Relaxed structures: Mn2Co3Ge

Films of Mn2Co3Ge with (10-10) faces were cut to different thicknesses. Each has the bulk's composition, and bare surfaces. Indices refer to the conventional cell of the ordered crystal (P-3m1). The in-plane lattice was held at the bulk's, and all atoms relaxed.

The (10-10) surface of Mn2Co3Ge (P-3m1), 3.5 Å film, spin-polarized, relaxed in PBEsol:
12
Lattice="3.9892 0 0 0 9.7862 0 0 0 15.3031" pbc="T T F"
Mn 0 8.505 6.146
Ge 0 3.626 6.311
Co 0 6.071 6.713
Co 0 1.249 6.911
Co 1.995 7.323 7.607
Mn 1.995 0 7.652
Co 1.995 2.463 7.696
Mn 1.995 4.893 7.652
Co 0 8.537 8.392
Co 0 3.715 8.59
Ge 0 6.16 8.992
Mn 0 1.281 9.157

The (10-10) surface of Mn2Co3Ge (P-3m1), 6.9 Å film, spin-polarized, relaxed in PBEsol:
24
Lattice="3.9892 0 0 0 9.7862 0 0 0 18.7577" pbc="T T F"
Mn 0 8.22 6.484
Ge 0 3.357 6.576
Co 0 0.97 6.732
Co 0 5.733 6.664
Mn 1.995 4.841 7.535
Co 1.995 2.378 7.647
Co 1.995 7.313 7.633
Mn 1.995 9.743 7.6
Ge 0 6.552 8.847
Co 0 8.999 8.812
Mn 0 1.655 8.855
Co 0 4.123 8.874
Co 1.995 0.788 9.945
Ge 1.995 3.234 9.911
Co 1.995 5.663 9.884
Mn 1.995 8.131 9.903
Co 0 2.473 11.125
Co 0 7.408 11.111
Mn 0 0.044 11.157
Mn 0 4.945 11.222
Co 1.995 8.817 12.025
Co 1.995 4.054 12.094
Ge 1.995 6.43 12.182
Mn 1.995 1.566 12.273

The (10-10) surface of Mn2Co3Ge (P-3m1), 10.4 Å film, spin-polarized, relaxed in PBEsol:
36
Lattice="3.9892 0 0 0 9.7862 0 0 0 22.2123" pbc="T T F"
Ge 0 3.341 6.549
Mn 0 8.208 6.485
Co 0 0.959 6.701
Co 0 5.712 6.653
Mn 1.995 4.85 7.563
Mn 1.995 9.751 7.596
Co 1.995 2.391 7.669
Co 1.995 7.316 7.654
Mn 0 1.637 8.826
Co 0 4.087 8.845
Ge 0 6.537 8.828
Co 0 8.99 8.806
Co 1.995 5.679 9.942
Mn 1.995 8.163 9.939
Co 1.995 0.804 9.956
Ge 1.995 3.252 9.961
Mn 0 0 11.106
Co 0 2.436 11.11
Mn 0 4.893 11.106
Co 0 7.35 11.102
Mn 1.995 1.623 12.273
Co 1.995 4.107 12.271
Ge 1.995 6.534 12.251
Co 1.995 8.982 12.257
Co 0 0.797 13.407
Ge 0 3.249 13.385
Co 0 5.699 13.367
Mn 0 8.149 13.386
Co 1.995 7.395 14.543
Mn 1.995 0.035 14.617
Co 1.995 2.47 14.558
Mn 1.995 4.937 14.649
Co 0 8.828 15.512
Co 0 4.074 15.559
Mn 0 1.578 15.727
Ge 0 6.446 15.663
